Relaxed structures from a DFT study of an O vacancy holding one H in amorphous In-Ga oxide (In:Ga = 1:2)

They can include metastable forms and reference structures, such as a clean host or a free molecule. Learned potentials proposed many of the starting structures, and made any amorphous part.

A periodic cell (Ga48HIn24O107, charge -1), relaxed in r2SCAN:
180
Lattice="13.0232 0 0 0 13.0232 0 0 0 13.0232" pbc="T T T"
In 6.614 0.147 0.005
In 12.688 0.29 0.028
O 1.382 4.712 0.034
O 0.531 7.379 0.204
O 9.323 3.473 0.435
O 11.043 8.331 0.44
Ga 11.257 10.3 0.438
O 8.665 6.455 0.544
O 0.508 2.154 0.568
Ga 9.186 8.314 0.595
O 9.353 10.239 0.582
O 2.981 1.107 0.661
Ga 2.729 12.259 0.675
Ga 7.545 3.493 0.945
In 2.258 8.523 1.025
H 11.713 3.987 1.126
O 8.768 12.665 1.053
In 3.49 4.818 1.172
O 11.051 1.262 1.284
O 6.705 1.856 1.331
Ga 0.516 5.888 1.277
O 6.821 9.547 1.536
In 5.07 10.665 1.484
O 0.98 12.646 1.543
In 5.825 7.599 1.701
Ga 8.07 10.971 1.802
Ga 1.672 1.626 2.044
O 5.173 5.614 2.027
O 6.489 12.197 2.049
Ga 11.874 2.806 2.092
O 2.191 6.266 2.108
O 4.151 8.79 2.066
O 11.668 10.867 2.134
O 3.483 11.688 2.242
O 9.232 8.431 2.533
O 2.672 3.454 2.614
O 7.699 4.119 2.712
In 10.047 12.989 2.693
O 1.673 9.332 2.822
Ga 6.747 0.836 2.948
O 12.806 5.288 2.879
In 0.579 11.133 3.02
O 0.203 2.169 3.138
O 9.967 5.691 3.149
Ga 6.216 5.034 3.45
O 6.907 6.909 3.357
O 2.728 1 3.453
Ga 8.732 7.021 3.523
In 10.651 9.585 3.526
O 8.965 11.126 3.491
O 10.679 2.857 3.606
O 8.419 0.958 3.727
Ga 9.285 4.024 3.714
Ga 3.881 2.368 3.751
In 1.657 5.033 3.879
O 11.898 7.927 3.947
O 5.258 0.918 4.036
O 5.166 3.633 4.049
Ga 11.566 6.162 3.955
Ga 3.279 9.176 3.972
Ga 3.478 12.371 3.994
O 11.356 13.008 4.334
O 4.41 10.666 4.367
O 1.78 11.788 4.525
O 12.398 10.323 4.619
In 12.228 1.923 4.949
O 4.385 7.881 4.899
Ga 0.206 8.596 5.169
O 3.069 5.267 5.317
O 0.807 6.623 5.343
O 8.786 4.355 5.429
O 6.258 5.375 5.419
O 8.626 7.236 5.352
O 2.013 8.954 5.388
O 0.506 3.898 5.522
In 6.391 7.537 5.488
In 8.212 11.018 5.621
Ga 11.33 11.613 5.633
In 9.039 1.247 5.714
O 3.504 2.552 5.656
Ga 4.595 4.416 5.75
O 10.075 9.897 5.652
O 11.174 5.676 5.756
O 6.68 9.626 5.902
Ga 5.061 10.996 6.057
O 3.796 12.579 6.087
O 0.786 1.33 6.168
In 5.321 1.281 6.225
O 7.304 2.149 6.22
O 6.459 12.293 6.246
In 2.893 7.186 6.266
Ga 1.813 2.806 6.366
Ga 12.881 5.436 6.415
O 9.658 12.374 6.418
In 1.68 12.524 6.428
O 10.778 2.049 6.488
Ga 9.387 5.963 6.509
Ga 7.255 3.983 6.551
O 12.745 11.737 6.784
O 12.383 8.438 6.915
Ga 10.596 8.893 7.124
O 5.415 3.59 7.201
O 4.173 6.011 7.557
O 6.564 7.563 7.642
O 4.869 10.064 7.729
O 8.332 4.956 7.793
O 9.751 7.405 7.822
O 7.876 10.928 7.923
Ga 6.698 9.41 7.963
O 2.115 3.319 8.07
O 2.285 8.305 8.055
O 5.56 0.86 8.222
O 0.212 5.727 8.16
Ga 11.065 1.752 8.271
Ga 6.698 12.395 8.29
O 10.548 10.236 8.396
In 0.343 7.836 8.633
Ga 12.668 11.991 8.565
O 1.297 12.874 8.607
Ga 9.497 11.815 8.738
O 12.335 3.004 8.832
In 3.915 4.193 8.779
Ga 5.442 6.646 8.768
Ga 3.587 9.283 8.85
O 11.148 12.996 8.838
O 8.251 0.23 8.968
Ga 0.848 4.205 9.189
O 9.806 2.517 9.415
O 12.944 10.425 9.506
Ga 8.506 4.632 9.619
O 7.341 9.138 9.697
In 8.989 7.819 9.813
O 4.588 7.983 9.763
O 5.684 11.95 9.876
Ga 5.143 0.881 9.986
O 2.356 5.072 9.952
O 5.34 5.268 9.976
O 7.372 3.283 10.09
Ga 1.719 0.583 10.21
Ga 8.231 1.618 10.232
O 4.538 2.711 10.219
Ga 11.22 10.054 10.248
O 3.066 10.431 10.197
Ga 11.248 3.594 10.275
O 7.779 6.228 10.351
O 10.944 8.211 10.433
O 10.052 4.939 10.6
O 9.763 11.168 10.574
O 3.495 0.296 10.734
O 0.571 7.778 10.662
O 12.896 4.572 10.833
O 1.524 2.315 10.905
Ga 5.815 3.852 11.145
Ga 4.478 11.304 11.107
In 1.206 10.495 11.223
O 6.443 1.258 11.292
Ga 7.195 9.831 11.419
In 1.695 6.207 11.478
O 0.844 12.581 11.464
Ga 4.676 8.003 11.596
O 9.104 0.917 11.757
O 11.61 2.473 11.785
O 5.343 9.719 11.83
O 8.269 8.405 11.948
In 3.35 2.179 11.979
Ga 12.13 7.915 11.987
O 12.36 9.848 11.969
Ga 0.377 3.279 12.121
O 7.516 11.496 12.089
Ga 7.439 6.32 12.181
Ga 9.331 12.051 12.238
O 3.128 7.469 12.398
O 6.92 4.487 12.54
O 4.308 3.874 12.565
O 5.862 7.119 12.668
O 11.152 12.043 12.686
Ga 10.132 1.982 12.821
O 4.631 12.049 12.834
In 10.486 5.401 12.885
O 2.279 10.488 13.014

A periodic cell (Ga48HIn24O107, charge -1), relaxed in HSE06:
180
Lattice="13.0232 0 0 0 13.0232 0 0 0 13.0232" pbc="T T T"
O 1.365 4.717 0.026
In 12.696 0.279 0.059
O 0.55 7.394 0.213
O 9.319 3.47 0.423
O 11.048 8.318 0.405
Ga 11.278 10.272 0.432
O 8.682 6.453 0.527
O 0.504 2.143 0.572
Ga 9.202 8.306 0.585
O 9.371 10.23 0.584
O 2.97 1.106 0.652
Ga 2.739 12.265 0.693
Ga 7.549 3.494 0.94
In 2.266 8.558 0.995
H 11.73 3.98 1.129
O 8.785 12.649 1.068
In 3.498 4.796 1.2
O 11.041 1.26 1.29
O 6.721 1.848 1.315
Ga 0.528 5.899 1.275
In 5.087 10.679 1.498
O 6.821 9.557 1.551
O 0.988 12.636 1.561
In 5.819 7.606 1.699
Ga 8.089 10.959 1.805
O 5.173 5.625 2.025
O 4.16 8.801 2.041
O 6.505 12.205 2.041
Ga 1.671 1.624 2.051
Ga 11.866 2.797 2.099
O 2.201 6.232 2.112
O 11.721 10.773 2.128
O 3.511 11.7 2.248
O 9.253 8.425 2.529
O 2.668 3.442 2.623
O 7.696 4.121 2.708
In 10.016 13.022 2.715
O 1.707 9.349 2.798
Ga 6.742 0.842 2.936
O 12.809 5.315 2.878
In 0.578 11.113 3.032
O 0.197 2.167 3.141
O 9.956 5.696 3.168
O 6.904 6.92 3.348
O 2.741 0.995 3.448
Ga 6.215 5.043 3.442
Ga 8.725 7.031 3.523
In 10.658 9.582 3.532
O 8.977 11.124 3.492
O 10.669 2.857 3.608
O 8.405 0.977 3.731
Ga 9.279 4.03 3.719
Ga 3.883 2.363 3.761
In 1.649 5.034 3.878
O 5.273 0.942 4.043
O 5.15 3.651 4.035
Ga 11.56 6.164 3.958
O 11.884 7.926 3.984
Ga 3.276 9.173 3.967
Ga 3.457 12.361 4.005
O 11.383 12.994 4.291
O 4.392 10.664 4.385
O 1.764 11.79 4.531
O 12.395 10.317 4.634
In 12.224 1.898 4.941
O 4.387 7.889 4.902
Ga 0.189 8.587 5.199
O 3.068 5.274 5.3
O 8.774 4.35 5.432
O 6.249 5.384 5.407
O 0.801 6.615 5.363
O 8.606 7.225 5.35
O 2.001 8.928 5.365
O 0.517 3.894 5.512
In 6.387 7.542 5.488
In 8.216 11.007 5.629
Ga 11.322 11.622 5.616
In 9.012 1.263 5.717
O 3.51 2.552 5.659
Ga 4.591 4.419 5.734
O 10.076 9.894 5.662
O 11.166 5.668 5.757
O 6.687 9.629 5.908
O 0.793 1.339 6.149
Ga 5.054 10.997 6.065
O 3.78 12.582 6.082
In 5.318 1.269 6.225
O 7.287 2.156 6.23
In 2.892 7.185 6.25
O 6.446 12.286 6.26
O 9.64 12.388 6.335
Ga 1.817 2.811 6.364
Ga 12.873 5.414 6.404
In 1.667 12.537 6.426
O 10.772 2.021 6.473
Ga 9.379 5.965 6.51
Ga 7.241 3.993 6.553
O 12.731 11.77 6.775
O 12.386 8.438 6.95
Ga 10.601 8.903 7.142
O 5.406 3.62 7.197
O 4.137 6.016 7.561
O 6.533 7.573 7.636
O 4.867 10.067 7.732
O 8.33 4.953 7.793
O 9.739 7.417 7.82
O 7.879 10.939 7.927
O 2.287 8.312 8.044
Ga 6.698 9.414 7.965
O 2.119 3.317 8.069
O 0.207 5.692 8.146
O 5.558 0.868 8.221
Ga 11.046 1.749 8.263
Ga 6.696 12.402 8.292
O 10.547 10.248 8.407
In 0.374 7.77 8.62
Ga 12.653 12.006 8.556
O 1.281 12.893 8.607
O 12.328 2.982 8.826
In 3.911 4.195 8.781
Ga 5.407 6.655 8.753
Ga 9.485 11.802 8.794
O 11.123 12.992 8.816
Ga 3.58 9.291 8.853
O 8.247 0.221 8.985
Ga 0.848 4.19 9.193
O 9.8 2.504 9.416
O 12.941 10.469 9.524
Ga 8.508 4.627 9.62
O 7.369 9.145 9.689
In 8.993 7.81 9.818
O 4.58 7.99 9.762
O 2.352 5.073 9.948
O 5.67 11.958 9.866
Ga 5.142 0.887 9.986
O 5.343 5.271 9.956
O 7.383 3.284 10.119
Ga 1.716 0.602 10.207
O 4.549 2.722 10.231
Ga 11.235 10.05 10.248
O 3.063 10.437 10.203
Ga 8.23 1.609 10.25
Ga 11.251 3.579 10.269
O 7.799 6.223 10.366
O 10.928 8.223 10.443
O 10.061 4.926 10.578
O 0.536 7.694 10.641
O 9.788 11.167 10.6
O 3.492 0.317 10.73
O 12.896 4.543 10.82
O 1.534 2.325 10.914
Ga 5.814 3.872 11.141
Ga 4.486 11.302 11.108
In 1.204 10.56 11.221
O 6.453 1.233 11.284
Ga 7.208 9.83 11.416
In 1.713 6.194 11.485
O 0.836 12.618 11.469
Ga 4.68 8.013 11.594
O 9.112 0.907 11.771
O 11.607 2.473 11.788
O 5.358 9.722 11.804
In 3.349 2.182 11.981
Ga 12.149 7.908 11.97
O 8.262 8.404 11.954
O 12.393 9.835 11.961
Ga 0.37 3.273 12.126
O 7.536 11.491 12.095
Ga 7.439 6.325 12.187
Ga 9.353 12.042 12.265
O 3.118 7.5 12.373
O 4.283 3.877 12.575
O 6.9 4.495 12.55
O 5.865 7.134 12.671
O 11.176 12.027 12.713
Ga 10.139 1.983 12.823
O 4.648 12.042 12.835
In 10.496 5.4 12.869
In 6.626 0.135 13.019
O 2.281 10.518 13.002

A periodic cell (Ga48HIn24O107, charge +1), relaxed in r2SCAN:
180
Lattice="13.0232 0 0 0 13.0232 0 0 0 13.0232" pbc="T T T"
In 12.775 0.438 0.014
O 0.603 7.232 0.132
O 10.917 7.343 0.117
In 10.26 5.354 0.534
Ga 11.368 10.649 0.454
O 2.986 1.124 0.64
Ga 9.293 8.203 0.586
O 9.643 10.046 0.596
O 0.494 2.346 0.67
Ga 2.827 12.292 0.656
O 8.447 6.438 0.809
O 9.382 3.374 0.853
In 2.217 8.671 0.918
Ga 7.497 3.428 0.997
O 9.015 12.589 1.028
Ga 0.604 5.671 1.09
In 3.531 4.74 1.198
O 11.183 1.358 1.261
O 6.724 1.785 1.338
O 12.101 4.686 1.405
O 6.879 9.544 1.562
Ga 8.18 10.959 1.642
O 0.994 12.764 1.588
In 5.855 7.596 1.667
In 5.137 10.666 1.746
O 6.619 12.197 2.022
Ga 1.784 1.62 2.076
Ga 12.072 2.889 2.05
O 5.098 5.666 2.092
O 4.119 8.742 2.078
O 11.64 11.107 2.19
O 1.949 5.831 2.293
O 3.486 11.711 2.268
O 2.87 3.243 2.549
O 9.379 8.334 2.512
In 10.125 0.037 2.725
O 7.64 4.164 2.704
O 1.63 9.382 2.743
Ga 6.828 0.807 2.966
In 0.595 11.226 3.013
O 9.995 5.618 3.182
O 0.436 2.559 3.258
O 6.875 6.949 3.378
O 8.959 11.161 3.439
O 10.849 2.912 3.517
Ga 6.159 5.038 3.478
Ga 8.697 6.972 3.473
In 10.569 9.704 3.525
O 2.693 0.892 3.56
Ga 9.273 3.864 3.607
O 8.494 1.029 3.739
Ga 3.964 2.216 3.78
In 1.568 4.478 3.905
Ga 3.225 9.045 3.918
O 5.327 0.882 4.034
O 5.11 3.626 4.087
O 11.704 8.005 4.108
Ga 3.437 12.257 4.07
Ga 11.366 6.24 4.276
O 4.42 10.545 4.335
O 11.456 0.059 4.355
O 0.075 5.791 4.609
O 12.365 10.437 4.594
O 1.822 11.487 4.621
In 12.276 1.947 5.006
O 4.377 7.894 4.972
O 1.804 8.402 5.148
Ga 0.042 8.791 5.148
O 8.71 3.73 5.302
O 8.623 7.115 5.324
O 2.877 5.203 5.361
O 6.219 5.363 5.405
In 6.409 7.535 5.5
In 8.196 11.159 5.604
O 3.487 2.469 5.679
Ga 4.482 4.39 5.744
O 10.07 10.058 5.654
Ga 11.322 11.74 5.697
In 9.022 1.544 5.759
O 0.475 3.61 5.823
O 6.768 9.617 5.908
O 10.948 5.655 6.048
Ga 5.135 10.887 6.031
O 0.838 1.118 6.127
O 3.795 12.462 6.064
O 6.431 12.269 6.2
In 5.282 1.199 6.265
In 2.972 7.115 6.322
Ga 12.715 5.178 6.385
O 9.649 12.542 6.448
O 7.198 2.034 6.491
Ga 7.162 3.918 6.455
In 1.699 12.343 6.496
O 10.851 2.141 6.563
Ga 1.852 2.552 6.553
Ga 9.323 6.208 6.788
O 12.36 8.482 6.91
O 12.728 11.658 6.889
Ga 10.6 9.085 7.133
O 5.331 3.589 7.186
O 8.166 5.017 7.627
O 4.205 5.991 7.559
O 6.582 7.566 7.649
O 9.611 7.729 7.85
O 4.986 10.092 7.779
O 0.471 5.802 7.903
O 2.333 8.48 7.938
O 7.882 11.013 7.934
Ga 6.842 9.396 8.005
O 2.16 3.18 8.21
O 5.344 0.681 8.252
O 10.595 10.499 8.303
Ga 11.072 2.026 8.375
Ga 6.652 12.382 8.354
In 0.448 7.831 8.546
Ga 9.488 12.077 8.557
Ga 12.621 12.174 8.631
O 1.312 12.912 8.656
In 3.963 4.167 8.789
Ga 5.466 6.647 8.773
O 11.139 0.216 8.855
O 8.186 0.381 8.942
O 12.321 3.295 8.895
Ga 3.658 9.342 8.862
Ga 0.902 4.298 9.134
Ga 8.577 4.603 9.417
O 9.784 2.792 9.518
O 10.241 5.47 9.494
O 7.543 9.087 9.713
O 2.387 5.191 9.839
O 4.576 7.976 9.751
O 12.779 10.701 9.765
In 9.151 7.609 9.948
Ga 5.167 0.888 10.043
O 7.349 3.35 9.993
O 5.33 5.306 10.014
O 5.804 11.953 10.043
Ga 11.013 10.247 10.115
Ga 1.796 0.617 10.243
Ga 8.215 1.724 10.238
O 4.586 2.726 10.238
O 3.077 10.457 10.22
Ga 11.233 4.112 10.314
O 7.864 6.088 10.452
O 9.637 11.393 10.468
O 0.593 7.913 10.594
O 10.958 8.484 10.552
O 3.543 0.333 10.817
O 1.544 2.35 10.948
O 12.962 4.822 10.874
Ga 5.88 3.882 11.143
Ga 4.52 11.252 11.165
O 6.503 1.291 11.313
In 1.182 10.558 11.272
In 1.777 6.306 11.402
Ga 7.303 9.806 11.406
Ga 4.733 8.003 11.583
O 0.966 12.658 11.566
O 9.142 1.091 11.779
O 11.645 2.699 11.761
H 10.315 4.836 11.819
O 5.45 9.688 11.783
In 3.389 2.258 11.994
Ga 12.211 7.992 11.976
O 8.274 8.303 12.023
Ga 0.419 3.374 12.063
Ga 9.38 12.252 12.132
Ga 7.45 6.272 12.241
O 7.652 11.401 12.307
O 3.135 7.594 12.373
O 11.265 12.164 12.441
O 7.079 4.393 12.529
O 12.632 9.72 12.546
O 4.496 3.828 12.635
O 5.827 7.021 12.665
Ga 10.225 2.132 12.816
O 1.677 4.667 12.874
O 4.69 11.998 12.899
In 6.553 0.102 13.007
O 2.363 10.578 12.981

A periodic cell (Ga48HIn24O107, charge +1), relaxed in HSE06:
180
Lattice="13.0232 0 0 0 13.0232 0 0 0 13.0232" pbc="T T T"
In 12.784 0.431 0.048
O 0.619 7.253 0.145
O 10.94 7.346 0.112
In 10.279 5.348 0.465
Ga 11.373 10.63 0.452
O 2.963 1.126 0.629
Ga 9.315 8.192 0.589
O 9.647 10.037 0.598
O 0.483 2.342 0.667
Ga 2.835 12.299 0.681
O 9.383 3.384 0.823
O 8.486 6.428 0.794
In 2.227 8.689 0.903
Ga 7.511 3.431 0.996
O 9.036 12.564 1.045
Ga 0.594 5.684 1.087
In 3.523 4.725 1.219
O 11.178 1.367 1.264
O 6.748 1.778 1.321
O 12.09 4.695 1.394
O 6.882 9.55 1.565
O 0.999 12.755 1.606
In 5.845 7.601 1.68
In 5.154 10.673 1.698
Ga 8.196 10.947 1.665
Ga 12.062 2.901 2.049
O 6.629 12.199 2.002
Ga 1.782 1.625 2.083
O 5.085 5.676 2.095
O 4.131 8.762 2.057
O 11.672 11.033 2.189
O 1.935 5.798 2.295
O 3.53 11.715 2.271
O 9.392 8.332 2.52
O 2.864 3.237 2.562
In 10.11 0.051 2.735
O 7.642 4.161 2.705
O 1.66 9.387 2.733
Ga 6.831 0.805 2.95
In 0.593 11.202 3.017
O 9.987 5.63 3.231
O 0.427 2.563 3.252
O 6.879 6.952 3.37
O 2.714 0.887 3.547
O 10.841 2.918 3.513
Ga 6.16 5.042 3.469
Ga 8.697 6.984 3.487
In 10.577 9.698 3.538
O 8.969 11.15 3.453
Ga 9.276 3.884 3.622
O 8.488 1.019 3.74
Ga 3.971 2.212 3.786
In 1.56 4.48 3.911
Ga 3.23 9.046 3.913
O 5.348 0.899 4.033
O 5.097 3.639 4.074
O 11.704 8.009 4.146
Ga 3.428 12.246 4.072
O 11.452 0.054 4.34
Ga 11.361 6.249 4.303
O 4.39 10.537 4.367
O 0.061 5.773 4.617
O 12.363 10.435 4.608
O 1.804 11.509 4.615
In 12.274 1.939 4.995
O 4.378 7.883 4.956
O 1.803 8.404 5.151
Ga 0.041 8.799 5.178
O 8.698 3.716 5.306
O 8.605 7.115 5.338
O 2.875 5.195 5.362
O 6.214 5.366 5.393
In 6.406 7.534 5.505
In 8.196 11.141 5.623
O 3.501 2.461 5.684
Ga 4.482 4.383 5.731
O 10.072 10.053 5.667
Ga 11.31 11.745 5.694
In 9 1.542 5.753
O 0.475 3.602 5.814
O 6.76 9.615 5.914
Ga 5.126 10.881 6.043
O 0.847 1.134 6.112
O 10.946 5.66 6.07
O 3.782 12.466 6.062
O 6.425 12.253 6.212
In 5.285 1.174 6.256
In 2.98 7.115 6.303
Ga 12.707 5.157 6.388
O 9.631 12.537 6.426
O 7.18 2.038 6.476
O 10.841 2.112 6.538
Ga 1.861 2.562 6.547
Ga 7.153 3.923 6.457
In 1.689 12.364 6.482
Ga 9.318 6.211 6.801
O 12.369 8.489 6.939
O 12.726 11.68 6.877
Ga 10.605 9.084 7.145
O 5.329 3.624 7.188
O 8.163 5.014 7.631
O 4.179 6.01 7.57
O 6.564 7.576 7.652
O 4.97 10.081 7.783
O 0.466 5.778 7.9
O 9.616 7.728 7.862
O 2.333 8.461 7.942
O 7.876 11.01 7.943
Ga 6.826 9.4 8.018
O 5.362 0.699 8.248
O 2.172 3.189 8.202
Ga 11.068 2.008 8.349
O 10.598 10.5 8.309
Ga 6.657 12.391 8.355
In 0.465 7.788 8.54
Ga 9.491 12.069 8.576
Ga 12.624 12.169 8.622
O 1.306 12.921 8.652
O 11.139 0.203 8.83
In 3.966 4.175 8.791
Ga 5.44 6.66 8.768
O 8.191 0.371 8.949
O 12.333 3.261 8.865
Ga 3.642 9.337 8.87
Ga 0.909 4.288 9.136
Ga 8.576 4.61 9.426
O 9.793 2.761 9.503
O 10.245 5.433 9.487
O 7.54 9.096 9.723
O 2.391 5.187 9.846
O 4.577 7.988 9.764
O 12.79 10.709 9.764
Ga 5.162 0.894 10.036
O 7.379 3.354 10.039
O 5.347 5.308 9.997
In 9.139 7.63 9.953
O 5.777 11.959 10.022
Ga 11.031 10.243 10.115
Ga 1.785 0.638 10.234
Ga 8.227 1.716 10.242
O 4.598 2.74 10.246
O 3.07 10.454 10.234
Ga 11.246 4.074 10.271
O 7.895 6.095 10.474
O 9.675 11.401 10.479
O 0.56 7.835 10.576
O 10.941 8.488 10.552
O 3.531 0.358 10.804
O 12.962 4.792 10.844
O 1.549 2.362 10.948
Ga 5.878 3.895 11.145
Ga 4.524 11.251 11.158
O 6.507 1.269 11.301
In 1.178 10.617 11.279
In 1.786 6.296 11.407
Ga 7.31 9.802 11.425
Ga 4.737 8.012 11.593
O 0.937 12.693 11.553
O 9.145 1.081 11.789
O 11.632 2.723 11.76
H 10.288 4.86 11.778
O 5.455 9.696 11.787
In 3.385 2.258 11.988
Ga 12.218 7.99 11.958
O 8.281 8.308 12.033
Ga 0.412 3.374 12.059
Ga 9.395 12.247 12.144
Ga 7.454 6.277 12.254
O 7.663 11.413 12.289
O 3.131 7.609 12.36
O 12.623 9.728 12.496
O 11.275 12.169 12.482
O 4.455 3.836 12.638
O 7.039 4.41 12.553
O 5.842 7.05 12.679
Ga 10.229 2.13 12.812
O 1.651 4.68 12.871
O 4.692 12.004 12.888
In 6.564 0.099 12.993
O 2.341 10.602 12.99

A periodic cell (Ga48HIn24O107, charge +1), relaxed in r2SCAN:
180
Lattice="13.0232 0 0 0 13.0232 0 0 0 13.0232" pbc="T T T"
O 2.25 10.592 0.039
In 12.723 0.47 0.083
O 10.948 7.193 0.052
O 0.587 7.48 0.28
Ga 11.331 10.657 0.428
O 9.177 3.399 0.508
O 2.878 1.21 0.641
Ga 9.369 8.114 0.552
O 9.626 10.011 0.565
O 0.393 2.401 0.68
O 8.571 6.333 0.745
Ga 2.766 12.351 0.703
In 10.439 5.194 0.85
Ga 7.416 3.452 1.017
In 2.313 8.634 1.019
O 8.974 12.521 1.042
O 11.073 1.369 1.315
In 3.557 4.84 1.258
Ga 0.63 5.969 1.31
O 6.646 1.795 1.359
O 6.892 9.559 1.526
In 5.131 10.693 1.632
O 0.982 12.747 1.583
In 5.919 7.611 1.71
Ga 8.201 10.898 1.711
O 6.596 12.196 2.018
Ga 1.668 1.693 2.109
Ga 11.925 3.034 2.069
O 5.252 5.633 2.054
O 4.212 8.798 2.092
O 2.246 6.244 2.198
O 11.702 11.007 2.158
O 3.535 11.782 2.264
O 9.391 8.337 2.465
O 2.684 3.447 2.635
In 10.09 0.011 2.736
O 12.772 5.157 2.748
O 7.683 4.09 2.771
O 1.728 9.407 2.822
Ga 6.754 0.797 2.98
In 0.617 11.194 3.046
O 0.201 2.271 3.162
O 10.047 5.657 3.163
O 6.97 6.936 3.396
O 2.706 1.005 3.506
Ga 6.239 5.06 3.512
Ga 8.802 7.019 3.538
In 10.653 9.636 3.506
O 8.992 11.086 3.47
O 10.701 2.897 3.583
O 8.43 0.936 3.761
Ga 3.896 2.348 3.781
Ga 9.274 3.999 3.775
O 11.86 7.953 3.85
In 1.619 4.942 3.906
Ga 11.72 6.157 4.047
Ga 3.297 9.142 3.979
Ga 3.484 12.382 4.048
O 5.26 0.914 4.06
O 5.108 3.684 4.065
O 4.413 10.656 4.379
O 11.364 12.991 4.395
O 12.418 10.318 4.604
O 1.812 11.739 4.586
In 12.22 1.919 4.934
O 4.433 7.909 4.941
O 0.463 6.442 5.079
Ga 0.144 8.565 5.112
O 1.964 8.73 5.321
O 8.717 4.379 5.44
O 2.964 5.302 5.414
O 8.677 7.267 5.361
O 6.203 5.407 5.45
In 6.449 7.561 5.499
O 0.473 3.823 5.582
In 8.22 11.009 5.627
O 3.478 2.557 5.674
O 10.104 9.917 5.662
Ga 11.361 11.578 5.676
In 8.991 1.227 5.777
Ga 4.528 4.433 5.757
O 11.095 5.617 5.808
O 6.685 9.641 5.91
Ga 5.097 10.97 6.07
O 3.806 12.571 6.112
O 0.739 1.279 6.209
O 7.268 2.16 6.243
In 5.3 1.277 6.268
In 3.009 7.22 6.339
O 6.467 12.3 6.269
Ga 1.792 2.741 6.405
Ga 12.806 5.355 6.436
O 10.759 2.071 6.46
Ga 9.358 5.965 6.54
O 9.654 12.365 6.495
In 1.691 12.506 6.477
Ga 7.194 3.999 6.559
O 12.783 11.643 6.834
O 12.379 8.38 6.892
Ga 10.591 8.87 7.126
O 5.365 3.598 7.204
O 4.177 6.024 7.618
O 6.581 7.574 7.664
O 8.243 4.998 7.787
O 4.89 10.069 7.772
O 9.735 7.409 7.853
Ga 6.72 9.398 8.035
O 7.851 10.911 7.951
O 2.117 3.252 8.111
O 0.268 5.715 8.134
O 2.291 8.367 8.072
Ga 11.103 1.706 8.201
O 5.52 0.851 8.264
Ga 6.648 12.374 8.328
O 10.576 10.26 8.357
In 0.356 7.831 8.627
Ga 9.484 11.836 8.646
Ga 12.674 11.988 8.599
O 1.275 12.903 8.656
In 3.915 4.196 8.79
Ga 5.466 6.666 8.796
O 11.156 12.991 8.827
O 12.335 2.98 8.911
Ga 3.592 9.323 8.909
O 8.203 0.2 8.981
Ga 0.841 4.176 9.165
O 9.753 2.386 9.321
Ga 8.513 4.657 9.584
O 12.909 10.475 9.645
O 4.595 7.999 9.792
O 7.401 9.096 9.762
In 9.044 7.741 9.875
O 5.625 11.965 9.933
Ga 5.067 0.883 10.023
O 2.315 5.019 9.977
O 5.331 5.299 10
O 7.405 3.308 10.119
Ga 1.64 0.706 10.229
Ga 8.147 1.596 10.219
Ga 11.039 3.397 10.212
Ga 11.15 10.066 10.191
O 4.552 2.756 10.25
O 10.2 4.986 10.275
O 3.055 10.434 10.286
O 7.821 6.175 10.44
O 11.015 8.244 10.395
O 9.733 11.192 10.533
H 11.972 5.312 10.735
O 0.603 7.754 10.669
O 3.397 0.459 10.777
O 1.365 2.472 10.939
O 12.827 4.842 10.852
Ga 5.821 3.883 11.14
Ga 4.516 11.22 11.179
O 6.438 1.229 11.279
In 1.168 10.618 11.306
In 1.866 6.28 11.475
Ga 7.289 9.764 11.495
O 0.815 12.703 11.517
Ga 4.769 7.993 11.618
O 9.079 0.974 11.758
O 11.551 2.588 11.811
O 5.429 9.701 11.878
In 3.255 2.321 11.966
Ga 12.216 7.924 11.964
O 8.347 8.308 12
Ga 9.357 12.155 12.124
Ga 0.266 3.447 12.175
O 12.335 9.786 12.186
O 7.598 11.434 12.204
Ga 7.489 6.224 12.267
O 3.195 7.551 12.431
O 11.216 12.228 12.514
O 4.224 3.995 12.554
O 6.855 4.438 12.589
O 5.926 7.097 12.692
Ga 10.092 2 12.878
O 4.623 12.056 12.858
In 6.56 0.115 13.014
O 1.354 4.821 13
